Relaxed structures from a DFT study of Mo on Si's site at the Si core of the basal 90° Shockley partial in SiC (P63mc)

They can include metastable forms and reference structures, such as a clean host or a free molecule. Learned potentials proposed many of the starting structures, and made any amorphous part.

The defect in the perfect supercell (C448MoSi447, charge -1, net moment 3 μB), relaxed in r2SCAN:
896
Lattice="18.6574 -20.1532 -1.5388 18.6574 20.1532 1.5388 0 0 12.3107" pbc="T T T"
Si 17.771 -17.618 0.011
C 17.761 -15.72 0.012
Si 15.989 -15.111 0.002
Si 21.326 -15.112 0.001
C 15.989 -13.221 0.001
C 21.325 -13.222 0.002
Si 14.214 -12.595 0
Si 19.545 -12.597 -0.001
Si 24.876 -12.597 0
C 14.214 -10.699 0
C 19.546 -10.7 0
C 24.877 -10.701 0
Si 10.662 -10.079 0
Si 15.992 -10.079 0
Si 21.323 -10.078 0
Si 26.653 -10.078 0
C 10.662 -8.19 0
C 15.992 -8.188 0
C 21.323 -8.188 0
C 26.653 -8.189 0
Si 7.109 -7.559 0
Si 12.439 -7.559 0
Si 17.769 -7.559 0
Si 23.099 -7.559 0
Si 28.429 -7.558 0
C 7.112 -5.665 0
C 12.44 -5.663 0
C 17.769 -5.663 0
C 23.099 -5.663 0
C 28.428 -5.664 -0.001
Si 5.334 -5.04 0
Si 10.663 -5.04 0
Si 15.993 -5.04 0
Si 21.322 -5.04 0
Si 26.652 -5.04 0
Si 31.983 -5.038 -0.001
C 5.338 -3.153 0
C 10.665 -3.152 0
C 15.993 -3.151 0
C 21.322 -3.151 0
C 26.65 -3.151 -0.001
C 31.979 -3.15 -0.002
Si 3.557 -2.522 0
Si 8.888 -2.52 0
Si 14.217 -2.52 0
Si 19.546 -2.52 0
Si 24.875 -2.52 0
Si 30.204 -2.518 -0.001
C 35.338 -0.69 -0.002
C 3.565 -0.628 0.003
C 8.892 -0.625 0
C 14.218 -0.625 0
C 19.545 -0.625 0
C 24.872 -0.625 0
C 30.196 -0.625 -0.001
Si 5.336 -0.002 0.001
Si 10.665 -0.002 0
Si 15.993 -0.002 0
Si 21.322 -0.001 0
Si 26.65 -0.001 -0.001
C 18.657 -18.262 1.55
Si 20.434 -17.635 1.539
C 15.099 -15.737 1.541
C 20.434 -15.736 1.538
Si 18.655 -15.112 1.542
C 13.325 -13.226 1.539
C 18.658 -13.221 1.542
C 23.99 -13.226 1.54
Si 16.88 -12.596 1.539
Si 22.211 -12.595 1.54
C 11.549 -10.701 1.539
C 16.88 -10.699 1.539
C 22.212 -10.699 1.54
Si 13.327 -10.078 1.539
Si 18.658 -10.078 1.539
Si 23.988 -10.078 1.539
C 7.997 -8.19 1.539
C 13.327 -8.189 1.539
C 18.657 -8.188 1.539
C 23.988 -8.189 1.539
C 29.318 -8.19 1.538
Si 9.774 -7.559 1.539
Si 15.104 -7.559 1.539
Si 20.434 -7.558 1.539
Si 25.764 -7.558 1.538
C 9.776 -5.664 1.539
C 15.105 -5.663 1.539
C 20.434 -5.663 1.538
C 25.763 -5.664 1.538
C 31.093 -5.665 1.538
Si 7.999 -5.04 1.539
Si 13.328 -5.04 1.539
Si 18.658 -5.04 1.539
Si 23.987 -5.04 1.538
Si 29.317 -5.039 1.538
C 8.002 -3.152 1.539
C 13.329 -3.151 1.539
C 18.658 -3.151 1.539
C 23.986 -3.151 1.538
C 29.314 -3.151 1.538
Si 6.223 -2.52 1.539
Si 11.553 -2.52 1.539
Si 16.881 -2.52 1.539
Si 22.21 -2.52 1.538
Si 27.539 -2.519 1.538
Si 32.863 -2.519 1.543
C 6.231 -0.626 1.54
C 11.555 -0.625 1.539
C 16.882 -0.625 1.539
C 22.209 -0.625 1.538
C 27.535 -0.625 1.539
Si 8.002 -0.002 1.539
Si 13.329 -0.002 1.539
Si 18.658 -0.001 1.538
Si 23.986 -0.001 1.538
Si 29.314 -0.002 1.539
C 2.678 1.891 1.547
C 8.002 1.888 1.539
C 13.33 1.887 1.539
C 18.658 1.887 1.538
C 23.986 1.887 1.538
C 29.314 1.887 1.539
C 34.644 1.89 1.543
Si 4.447 2.518 1.543
Si 9.776 2.518 1.539
Si 15.105 2.518 1.539
Si 20.434 2.519 1.538
Si 25.764 2.518 1.538
Si 31.094 2.515 1.539
C 4.448 4.415 1.54
C 9.776 4.413 1.539
C 15.105 4.413 1.539
C 20.434 4.413 1.538
C 25.763 4.413 1.538
C 31.093 4.413 1.539
Si 7.997 5.037 1.539
Si 13.328 5.037 1.539
Si 18.658 5.037 1.538
Si 23.988 5.037 1.538
Si 29.319 5.036 1.539
C 7.997 6.926 1.539
C 13.327 6.925 1.539
C 18.657 6.925 1.538
C 23.987 6.925 1.539
C 29.317 6.926 1.539
Si 11.55 7.556 1.539
Si 16.881 7.557 1.539
Si 22.211 7.557 1.538
Si 27.542 7.556 1.539
C 11.55 9.45 1.539
C 16.881 9.451 1.539
C 22.211 9.451 1.539
C 27.542 9.451 1.539
Si 13.326 10.075 1.538
Si 18.657 10.076 1.539
Si 23.989 10.074 1.539
C 13.325 11.962 1.538
C 18.657 11.963 1.538
C 23.99 11.961 1.539
Si 15.102 12.594 1.538
Si 20.432 12.599 1.539
C 15.1 14.485 1.538
C 20.433 14.494 1.539
Si 18.656 15.134 1.539
C 18.656 17.046 1.54
Si 16.834 17.618 1.537
C 32.835 -0.626 1.555
Si 2.693 -0.001 1.563
Si 34.612 -0.004 1.554
C 0.991 -0.677 1.703
Si 17.769 -17.635 3.082
C 17.766 -15.737 3.08
Si 15.99 -15.117 3.079
Si 21.321 -15.118 3.078
C 15.991 -13.225 3.078
C 21.324 -13.226 3.079
Si 14.215 -12.597 3.078
Si 19.546 -12.595 3.079
Si 24.877 -12.597 3.078
C 14.215 -10.701 3.078
C 19.547 -10.699 3.078
C 24.877 -10.701 3.078
Si 10.662 -10.078 3.078
Si 15.992 -10.078 3.078
Si 21.323 -10.078 3.078
Si 26.653 -10.078 3.078
C 10.662 -8.19 3.078
C 15.992 -8.188 3.078
C 21.323 -8.188 3.078
C 26.652 -8.19 3.077
Si 7.109 -7.558 3.078
Si 12.439 -7.559 3.078
Si 17.769 -7.558 3.078
Si 23.099 -7.558 3.077
Si 28.429 -7.559 3.077
C 7.111 -5.665 3.078
C 12.44 -5.663 3.078
C 17.77 -5.663 3.077
C 23.099 -5.663 3.077
C 28.428 -5.664 3.077
Si 5.334 -5.039 3.078
Si 10.663 -5.04 3.078
Si 15.993 -5.04 3.078
Si 21.322 -5.04 3.077
Si 26.652 -5.04 3.077
Si 31.981 -5.041 3.079
C 5.339 -3.153 3.08
C 10.666 -3.151 3.078
C 15.994 -3.151 3.078
C 21.322 -3.151 3.077
C 26.65 -3.151 3.077
C 31.975 -3.155 3.081
Si 3.562 -2.515 3.08
Si 8.888 -2.52 3.078
Si 14.217 -2.52 3.078
Si 19.546 -2.52 3.077
Si 24.874 -2.52 3.077
Si 30.201 -2.52 3.079
C 3.594 -0.625 3.096
C 8.892 -0.625 3.078
C 14.218 -0.625 3.077
C 19.545 -0.625 3.077
C 24.872 -0.625 3.077
C 30.19 -0.626 3.083
C 35.535 -0.627 3.08
Si 0.009 -0.001 3.106
Si 5.351 -0.001 3.087
Si 10.666 -0.002 3.078
Si 15.994 -0.001 3.077
Si 21.321 -0.001 3.077
Si 26.649 -0.001 3.078
Si 31.966 -0.001 3.085
C 5.342 1.889 3.082
C 10.666 1.887 3.078
C 15.994 1.887 3.077
C 21.322 1.887 3.077
C 26.649 1.888 3.078
C 31.976 1.889 3.081
Si 7.112 2.519 3.08
Si 12.441 2.518 3.078
Si 17.77 2.519 3.077
Si 23.098 2.519 3.077
Si 28.428 2.518 3.078
Si 33.757 2.518 3.079
C 7.112 4.415 3.079
C 12.441 4.413 3.078
C 17.77 4.413 3.077
C 23.098 4.413 3.077
C 28.428 4.413 3.078
Si 5.332 5.036 3.079
Si 10.663 5.037 3.078
Si 15.993 5.037 3.077
Si 21.323 5.037 3.077
Si 26.653 5.037 3.077
Si 31.982 5.036 3.078
C 10.662 6.925 3.078
C 15.993 6.925 3.077
C 21.322 6.925 3.077
C 26.652 6.925 3.078
Si 8.884 7.556 3.078
Si 14.216 7.557 3.077
Si 19.546 7.557 3.077
Si 24.877 7.556 3.078
Si 30.207 7.556 3.078
C 8.884 9.451 3.078
C 14.215 9.45 3.077
C 19.546 9.451 3.077
C 24.877 9.45 3.078
Si 10.661 10.075 3.078
Si 15.992 10.076 3.077
Si 21.323 10.077 3.077
Si 26.654 10.075 3.078
C 15.992 11.963 3.077
C 21.323 11.964 3.077
Si 12.437 12.595 3.077
Si 17.769 12.598 3.076
Si 23.102 12.594 3.078
C 17.768 14.493 3.076
C 23.105 14.484 3.078
Si 15.986 15.107 3.082
Si 21.328 15.111 3.078
C 15.978 16.984 3.088
C 21.339 16.988 3.08
Si 19.568 17.633 3.113
C 18.654 -18.262 4.619
Si 20.432 -17.638 4.62
C 15.1 -15.739 4.617
C 20.434 -15.74 4.617
Si 18.655 -15.117 4.618
C 13.325 -13.226 4.617
C 18.658 -13.225 4.617
C 23.989 -13.227 4.617
Si 16.881 -12.597 4.617
Si 22.211 -12.598 4.617
C 11.55 -10.701 4.617
C 16.881 -10.7 4.617
C 22.212 -10.701 4.617
Si 13.327 -10.079 4.617
Si 18.658 -10.078 4.617
Si 23.988 -10.079 4.617
C 7.997 -8.19 4.617
C 13.327 -8.189 4.617
C 18.657 -8.188 4.617
C 23.988 -8.189 4.616
C 29.317 -8.191 4.616
Si 9.774 -7.559 4.617
Si 15.104 -7.559 4.617
Si 20.434 -7.558 4.617
Si 25.764 -7.559 4.616
C 9.776 -5.664 4.617
C 15.105 -5.663 4.617
C 20.434 -5.663 4.616
C 25.763 -5.664 4.616
C 31.091 -5.666 4.617
Si 7.999 -5.04 4.617
Si 13.329 -5.04 4.617
Si 18.658 -5.04 4.616
Si 23.987 -5.04 4.616
Si 29.316 -5.04 4.616
C 8.003 -3.152 4.617
C 13.33 -3.151 4.617
C 18.658 -3.151 4.616
C 23.985 -3.151 4.616
C 29.312 -3.153 4.617
Si 6.225 -2.519 4.618
Si 11.553 -2.52 4.617
Si 16.881 -2.52 4.616
Si 22.21 -2.52 4.616
Si 27.538 -2.52 4.617
Si 32.868 -2.519 4.617
C 0.888 -0.625 4.644
C 6.238 -0.625 4.624
C 11.556 -0.625 4.616
C 16.882 -0.625 4.616
C 22.208 -0.625 4.616
C 27.532 -0.625 4.618
C 32.864 -0.625 4.618
Si 2.669 -0.005 4.619
Si 8.007 -0.001 4.62
Si 13.33 -0.002 4.616
Si 18.658 -0.001 4.616
Si 23.985 -0.001 4.616
Si 29.309 -0.001 4.619
Si 34.647 -0.002 4.616
C 2.668 1.887 4.619
C 8.004 1.888 4.618
C 13.33 1.887 4.616
C 18.658 1.887 4.616
C 23.985 1.888 4.616
C 29.312 1.888 4.617
C 34.645 1.889 4.618
Si 4.444 2.516 4.617
Si 9.777 2.518 4.617
Si 15.105 2.518 4.616
Si 20.434 2.519 4.616
Si 25.763 2.518 4.616
Si 31.092 2.519 4.618
C 4.444 4.413 4.617
C 9.776 4.413 4.617
C 15.105 4.413 4.616
C 20.434 4.413 4.616
C 25.763 4.413 4.616
C 31.091 4.415 4.617
Si 7.998 5.037 4.617
Si 13.328 5.037 4.616
Si 18.658 5.037 4.616
Si 23.987 5.037 4.616
Si 29.317 5.037 4.617
C 7.998 6.926 4.617
C 13.327 6.925 4.616
C 18.657 6.925 4.616
C 23.987 6.926 4.616
C 29.317 6.926 4.617
Si 11.55 7.556 4.616
Si 16.881 7.557 4.616
Si 22.211 7.557 4.616
Si 27.541 7.557 4.617
C 16.881 9.45 4.616
C 11.549 9.45 4.616
C 22.211 9.451 4.616
C 27.542 9.451 4.617
Si 13.326 10.074 4.616
Si 18.657 10.076 4.616
Si 23.988 10.075 4.617
C 13.325 11.961 4.616
C 18.657 11.963 4.615
C 23.989 11.962 4.617
Si 15.102 12.592 4.618
Si 20.434 12.596 4.617
C 15.098 14.482 4.62
C 20.435 14.487 4.617
Si 18.654 15.111 4.621
C 18.652 16.988 4.627
Si 16.878 17.631 4.616
Si 17.771 -17.633 6.159
C 17.766 -15.736 6.154
Si 15.99 -15.116 6.155
Si 21.321 -15.119 6.157
C 15.991 -13.225 6.155
C 21.324 -13.226 6.155
Si 14.215 -12.597 6.156
Si 19.546 -12.596 6.156
Si 24.877 -12.597 6.155
C 14.215 -10.701 6.155
C 19.547 -10.699 6.155
C 24.877 -10.702 6.155
Si 10.662 -10.078 6.155
Si 15.993 -10.079 6.156
Si 21.323 -10.078 6.155
Si 26.653 -10.079 6.155
C 10.662 -8.19 6.155
C 15.992 -8.188 6.155
C 21.323 -8.188 6.155
C 26.652 -8.19 6.155
Si 7.108 -7.558 6.155
Si 12.439 -7.559 6.155
Si 17.769 -7.558 6.155
Si 23.099 -7.558 6.155
Si 28.429 -7.559 6.155
C 7.11 -5.664 6.155
C 12.441 -5.664 6.155
C 17.77 -5.663 6.155
C 23.099 -5.663 6.155
C 28.427 -5.665 6.155
Si 5.331 -5.038 6.155
Si 10.664 -5.04 6.155
Si 15.993 -5.04 6.155
Si 21.322 -5.04 6.155
Si 26.651 -5.04 6.155
Si 31.981 -5.04 6.155
C 5.335 -3.151 6.156
C 10.667 -3.152 6.155
C 15.994 -3.151 6.155
C 21.322 -3.151 6.155
C 26.648 -3.152 6.155
C 31.978 -3.153 6.154
Si 3.555 -2.517 6.156
Si 8.89 -2.52 6.156
Si 14.217 -2.52 6.155
Si 19.546 -2.52 6.155
Si 24.873 -2.52 6.155
Si 30.203 -2.52 6.155
C 3.563 -0.625 6.157
C 8.898 -0.626 6.156
C 14.218 -0.625 6.155
C 19.545 -0.625 6.155
C 24.87 -0.625 6.155
C 30.198 -0.626 6.154
C 35.532 -0.626 6.154
Si -0.002 0.001 6.16
Si 5.337 -0.002 6.157
Si 10.669 -0.001 6.156
Si 15.994 -0.001 6.155
Si 21.321 -0.001 6.155
Si 26.646 -0.001 6.155
Si 31.978 -0.001 6.155
C 5.336 1.887 6.156
C 10.667 1.887 6.156
C 15.994 1.887 6.155
C 21.322 1.887 6.155
C 26.648 1.888 6.155
C 31.979 1.888 6.155
Si 7.11 2.518 6.156
Si 12.441 2.518 6.155
Si 17.77 2.518 6.155
Si 23.098 2.519 6.155
Si 28.426 2.519 6.155
Si 33.759 2.517 6.157
C 7.11 4.413 6.155
C 12.441 4.413 6.155
C 17.77 4.413 6.155
C 23.099 4.413 6.155
C 28.426 4.414 6.155
Si 5.33 5.035 6.156
Si 10.663 5.037 6.155
Si 15.993 5.037 6.155
Si 21.323 5.037 6.155
Si 26.652 5.037 6.155
Si 31.983 5.036 6.156
C 10.663 6.925 6.155
C 15.992 6.925 6.155
C 21.322 6.925 6.155
C 26.652 6.926 6.155
Si 8.885 7.556 6.155
Si 14.215 7.556 6.155
Si 19.546 7.557 6.155
Si 24.876 7.557 6.155
Si 30.207 7.556 6.155
C 14.215 9.449 6.155
C 8.884 9.451 6.155
C 19.546 9.45 6.154
C 24.876 9.451 6.155
Si 10.661 10.075 6.155
Si 15.992 10.074 6.155
Si 21.323 10.076 6.155
Si 26.654 10.075 6.155
C 15.991 11.959 6.155
C 21.323 11.963 6.155
Si 12.437 12.594 6.155
Si 17.767 12.593 6.156
Si 23.1 12.596 6.155
C 17.765 14.483 6.157
C 23.101 14.489 6.155
Si 15.989 15.112 6.156
Si 21.322 15.117 6.155
C 15.987 16.999 6.155
C 21.324 17.003 6.155
Si 19.543 17.638 6.159
C 18.66 -18.26 7.689
Si 20.431 -17.636 7.697
C 15.098 -15.736 7.691
C 20.434 -15.737 7.696
Si 18.653 -15.117 7.696
C 13.325 -13.226 7.694
C 18.658 -13.223 7.693
C 23.99 -13.227 7.694
Si 16.881 -12.597 7.695
Si 22.211 -12.595 7.693
C 11.549 -10.701 7.694
C 16.88 -10.7 7.694
C 22.212 -10.699 7.693
Si 13.327 -10.078 7.694
Si 18.658 -10.079 7.694
Si 23.988 -10.078 7.694
C 7.997 -8.19 7.694
C 13.327 -8.189 7.694
C 18.658 -8.188 7.694
C 23.988 -8.189 7.694
C 29.317 -8.191 7.694
Si 9.774 -7.559 7.694
Si 15.104 -7.559 7.694
Si 20.434 -7.558 7.694
Si 25.764 -7.559 7.694
C 9.776 -5.664 7.694
C 15.105 -5.663 7.694
C 20.434 -5.663 7.694
C 25.763 -5.664 7.694
C 31.091 -5.666 7.693
Si 7.999 -5.04 7.694
Si 13.329 -5.04 7.694
Si 18.658 -5.04 7.694
Si 23.987 -5.04 7.694
Si 29.316 -5.04 7.693
C 8.003 -3.152 7.694
C 13.33 -3.151 7.694
C 18.658 -3.151 7.694
C 23.985 -3.151 7.694
C 29.312 -3.153 7.692
Si 6.225 -2.519 7.693
Si 11.553 -2.52 7.694
Si 16.881 -2.52 7.694
Si 22.21 -2.52 7.694
Si 27.538 -2.52 7.693
Si 32.868 -2.52 7.693
C 0.885 -0.621 7.676
C 6.237 -0.626 7.69
C 11.556 -0.625 7.695
C 16.882 -0.625 7.694
C 22.208 -0.625 7.694
C 27.532 -0.625 7.691
C 32.862 -0.626 7.691
Si 2.664 -0.004 7.694
Si 8.006 -0.001 7.692
Si 13.33 -0.002 7.694
Si 18.658 -0.001 7.694
Si 23.985 -0.001 7.694
Si 29.309 -0.001 7.691
Si 34.644 -0.005 7.693
C 2.669 1.887 7.697
C 8.003 1.888 7.694
C 13.33 1.887 7.694
C 18.658 1.887 7.694
C 23.985 1.887 7.694
C 29.312 1.888 7.692
C 34.646 1.888 7.696
Si 4.443 2.515 7.695
Si 9.777 2.518 7.694
Si 15.105 2.518 7.694
Si 20.434 2.518 7.694
Si 25.763 2.518 7.694
Si 31.092 2.518 7.693
C 4.444 4.413 7.694
C 9.776 4.413 7.694
C 15.105 4.413 7.694
C 20.434 4.413 7.694
C 25.763 4.413 7.694
C 31.091 4.414 7.693
Si 7.997 5.036 7.694
Si 13.328 5.037 7.694
Si 18.658 5.037 7.694
Si 23.987 5.037 7.694
Si 29.317 5.037 7.694
C 7.998 6.926 7.694
C 13.327 6.925 7.694
C 18.658 6.925 7.694
C 23.987 6.925 7.694
C 29.317 6.926 7.694
Si 11.55 7.556 7.694
Si 16.881 7.556 7.694
Si 22.211 7.557 7.694
Si 27.542 7.556 7.694
C 16.881 9.449 7.694
C 11.549 9.45 7.694
C 22.211 9.451 7.694
C 27.542 9.451 7.694
Si 13.326 10.074 7.694
Si 18.658 10.074 7.694
Si 23.988 10.076 7.694
C 13.325 11.961 7.694
C 18.658 11.96 7.694
C 23.989 11.964 7.694
Si 15.102 12.593 7.693
Si 20.434 12.596 7.694
C 15.099 14.485 7.693
C 20.434 14.489 7.694
Si 18.654 15.113 7.694
C 18.654 16.998 7.694
Si 16.877 17.633 7.694
Si 17.769 -17.654 9.239
C 17.761 -15.732 9.222
Si 15.993 -15.117 9.23
Si 21.325 -15.112 9.233
C 15.989 -13.223 9.233
C 21.325 -13.221 9.231
Si 14.215 -12.596 9.233
Si 19.545 -12.597 9.233
Si 24.876 -12.597 9.233
C 14.214 -10.7 9.233
C 19.546 -10.7 9.233
C 24.877 -10.701 9.233
Si 10.662 -10.079 9.233
Si 15.992 -10.079 9.233
Si 21.323 -10.079 9.233
Si 26.653 -10.078 9.233
C 10.662 -8.19 9.233
C 15.992 -8.188 9.233
C 21.323 -8.188 9.233
C 26.652 -8.19 9.233
Si 7.109 -7.559 9.233
Si 12.439 -7.558 9.233
Si 17.769 -7.559 9.233
Si 23.099 -7.559 9.233
Si 28.429 -7.559 9.233
C 7.111 -5.665 9.232
C 12.44 -5.663 9.233
C 17.77 -5.663 9.233
C 23.099 -5.663 9.233
C 28.428 -5.664 9.232
Si 5.334 -5.04 9.233
Si 10.664 -5.04 9.233
Si 15.993 -5.04 9.233
Si 21.322 -5.04 9.233
Si 26.652 -5.04 9.232
Si 31.981 -5.04 9.231
C 5.339 -3.154 9.232
C 10.666 -3.151 9.233
C 15.994 -3.151 9.233
C 21.322 -3.151 9.233
C 26.65 -3.151 9.232
C 31.975 -3.154 9.229
Si 3.562 -2.518 9.231
Si 8.888 -2.52 9.233
Si 14.217 -2.52 9.233
Si 19.546 -2.52 9.233
Si 24.874 -2.52 9.232
Si 30.202 -2.519 9.23
C 3.588 -0.626 9.218
C 8.892 -0.625 9.233
C 14.218 -0.625 9.233
C 19.545 -0.625 9.233
C 24.872 -0.625 9.232
C 30.189 -0.625 9.225
C 35.528 -0.636 9.223
Si 5.348 -0.001 9.226
Si 10.666 -0.002 9.233
Si 15.994 -0.002 9.233
Si 21.321 -0.001 9.233
Si 26.649 -0.001 9.232
Si 31.966 0 9.225
Si 37.307 0.003 9.231
C 5.339 1.888 9.233
C 10.666 1.887 9.233
C 15.994 1.887 9.233
C 21.322 1.887 9.233
C 26.649 1.888 9.233
C 31.975 1.889 9.229
Si 7.111 2.518 9.233
Si 12.441 2.518 9.233
Si 17.77 2.518 9.233
Si 23.099 2.519 9.233
Si 28.428 2.518 9.233
Si 33.756 2.519 9.236
C 7.112 4.414 9.232
C 12.441 4.413 9.233
C 17.77 4.413 9.233
C 23.099 4.413 9.233
C 28.428 4.414 9.233
Si 5.332 5.035 9.233
Si 10.663 5.036 9.233
Si 15.993 5.037 9.233
Si 21.323 5.037 9.233
Si 26.653 5.037 9.233
Si 31.983 5.036 9.232
C 10.662 6.925 9.233
C 15.992 6.925 9.233
C 21.322 6.925 9.233
C 26.652 6.926 9.233
Si 8.884 7.556 9.233
Si 14.215 7.556 9.233
Si 19.546 7.557 9.233
Si 24.876 7.557 9.233
Si 30.207 7.556 9.233
C 14.214 9.449 9.233
C 8.884 9.451 9.233
C 19.546 9.45 9.233
C 24.877 9.451 9.232
Si 10.661 10.075 9.233
Si 15.992 10.073 9.232
Si 21.323 10.076 9.233
Si 26.654 10.075 9.233
C 15.99 11.959 9.232
C 21.323 11.962 9.232
Si 12.437 12.594 9.232
Si 17.767 12.592 9.231
Si 23.1 12.596 9.233
C 17.765 14.481 9.23
C 23.101 14.49 9.233
Si 15.988 15.111 9.23
Si 21.322 15.117 9.233
C 15.986 16.995 9.23
C 21.323 17.004 9.233
Si 19.542 17.641 9.229
C 0.986 -0.69 10.612
C 32.839 -0.621 10.75
C 18.665 -18.141 10.789
Si 20.441 -17.621 10.782
C 15.103 -15.737 10.773
C 20.448 -15.721 10.772
Si 18.655 -15.126 10.768
C 13.325 -13.226 10.772
C 18.657 -13.227 10.772
C 23.989 -13.226 10.772
Si 16.881 -12.598 10.772
Si 22.211 -12.596 10.772
C 11.549 -10.701 10.772
C 16.88 -10.7 10.772
C 22.212 -10.7 10.772
Si 13.326 -10.078 10.772
Si 18.657 -10.079 10.772
Si 23.988 -10.078 10.772
C 7.997 -8.19 10.772
C 13.327 -8.188 10.772
C 18.657 -8.188 10.772
C 23.988 -8.189 10.772
C 29.317 -8.19 10.771
Si 9.774 -7.559 10.772
Si 15.104 -7.559 10.772
Si 20.434 -7.559 10.772
Si 25.764 -7.558 10.772
C 9.776 -5.664 10.772
C 15.105 -5.663 10.772
C 20.434 -5.663 10.772
C 25.763 -5.664 10.771
C 31.093 -5.665 10.771
Si 7.999 -5.04 10.772
Si 13.328 -5.04 10.772
Si 18.658 -5.04 10.772
Si 23.987 -5.04 10.771
Si 29.317 -5.039 10.771
C 8.002 -3.152 10.772
C 13.329 -3.151 10.772
C 18.658 -3.151 10.772
C 23.986 -3.151 10.771
C 29.314 -3.151 10.771
Si 6.223 -2.519 10.772
Si 11.553 -2.52 10.772
Si 16.881 -2.52 10.772
Si 22.21 -2.52 10.771
Si 27.539 -2.519 10.771
Si 32.865 -2.512 10.765
C 6.23 -0.625 10.771
C 11.555 -0.625 10.772
C 16.882 -0.625 10.772
C 22.209 -0.625 10.772
C 27.535 -0.625 10.771
Si 2.697 -0.005 10.755
Si 8.002 -0.002 10.772
Si 13.329 -0.002 10.772
Si 18.658 -0.001 10.772
Si 23.986 -0.001 10.771
Si 29.313 -0.002 10.77
Si 34.639 0.004 10.76
C 2.671 1.889 10.774
C 8.002 1.888 10.772
C 13.33 1.887 10.772
C 18.658 1.887 10.772
C 23.986 1.887 10.772
C 29.314 1.888 10.771
C 34.636 1.893 10.77
Si 4.445 2.518 10.772
Si 9.776 2.518 10.772
Si 15.105 2.518 10.772
Si 20.434 2.519 10.772
Si 25.764 2.518 10.771
Si 31.096 2.516 10.772
C 4.447 4.415 10.771
C 9.776 4.413 10.772
C 15.105 4.413 10.772
C 20.434 4.413 10.771
C 25.763 4.413 10.772
C 31.093 4.413 10.772
Si 7.997 5.036 10.772
Si 13.328 5.037 10.772
Si 18.658 5.037 10.772
Si 23.988 5.037 10.771
Si 29.319 5.036 10.772
C 7.997 6.926 10.772
C 13.327 6.925 10.772
C 18.657 6.925 10.772
C 23.987 6.925 10.771
C 29.317 6.926 10.772
Si 11.55 7.556 10.772
Si 16.881 7.556 10.772
Si 22.211 7.557 10.772
Si 27.542 7.556 10.772
C 16.88 9.45 10.772
C 11.549 9.45 10.772
C 22.211 9.451 10.772
C 27.542 9.451 10.772
Si 13.326 10.074 10.771
Si 18.657 10.076 10.772
Si 23.988 10.075 10.771
C 13.324 11.961 10.771
C 18.657 11.963 10.772
C 23.989 11.962 10.771
Si 15.102 12.592 10.77
Si 20.434 12.595 10.771
C 15.098 14.481 10.767
C 20.435 14.486 10.771
Si 18.654 15.108 10.766
C 18.651 16.984 10.759
Si 16.877 17.629 10.769
Si 31.978 -0.003 12.305
C 5.337 1.888 12.312
C 10.666 1.887 12.311
C 15.994 1.887 12.311
C 21.322 1.887 12.31
C 26.65 1.887 12.31
C 31.979 1.887 12.312
Si 7.11 2.518 12.311
Si 12.44 2.518 12.311
Si 17.77 2.519 12.31
Si 23.099 2.519 12.31
Si 28.429 2.517 12.31
Si 33.761 2.517 12.309
C 7.111 4.414 12.311
C 12.44 4.413 12.311
C 17.77 4.413 12.31
C 23.099 4.413 12.31
C 28.428 4.413 12.31
Si 5.332 5.036 12.311
Si 10.663 5.036 12.311
Si 15.993 5.037 12.311
Si 21.323 5.037 12.31
Si 26.653 5.036 12.31
Si 31.985 5.035 12.311
C 10.662 6.925 12.311
C 15.992 6.925 12.311
C 21.322 6.925 12.31
C 26.652 6.925 12.31
Si 8.884 7.556 12.311
Si 14.215 7.557 12.31
Si 19.546 7.557 12.31
Si 24.877 7.556 12.31
Si 30.207 7.556 12.311
C 8.884 9.451 12.311
C 14.215 9.45 12.31
C 19.546 9.451 12.31
C 24.877 9.45 12.31
Si 10.661 10.075 12.31
Si 15.992 10.076 12.31
Si 21.323 10.076 12.311
Si 26.654 10.075 12.31
C 15.992 11.963 12.31
C 21.323 11.964 12.311
Si 12.437 12.595 12.31
Si 17.769 12.598 12.312
Si 23.102 12.593 12.311
C 17.768 14.492 12.312
C 23.106 14.483 12.31
Si 15.986 15.108 12.305
Si 21.329 15.108 12.309
C 15.978 16.983 12.298
C 21.34 16.985 12.308
Si 19.567 17.617 12.274
Mo 18.639 20.089 13.831
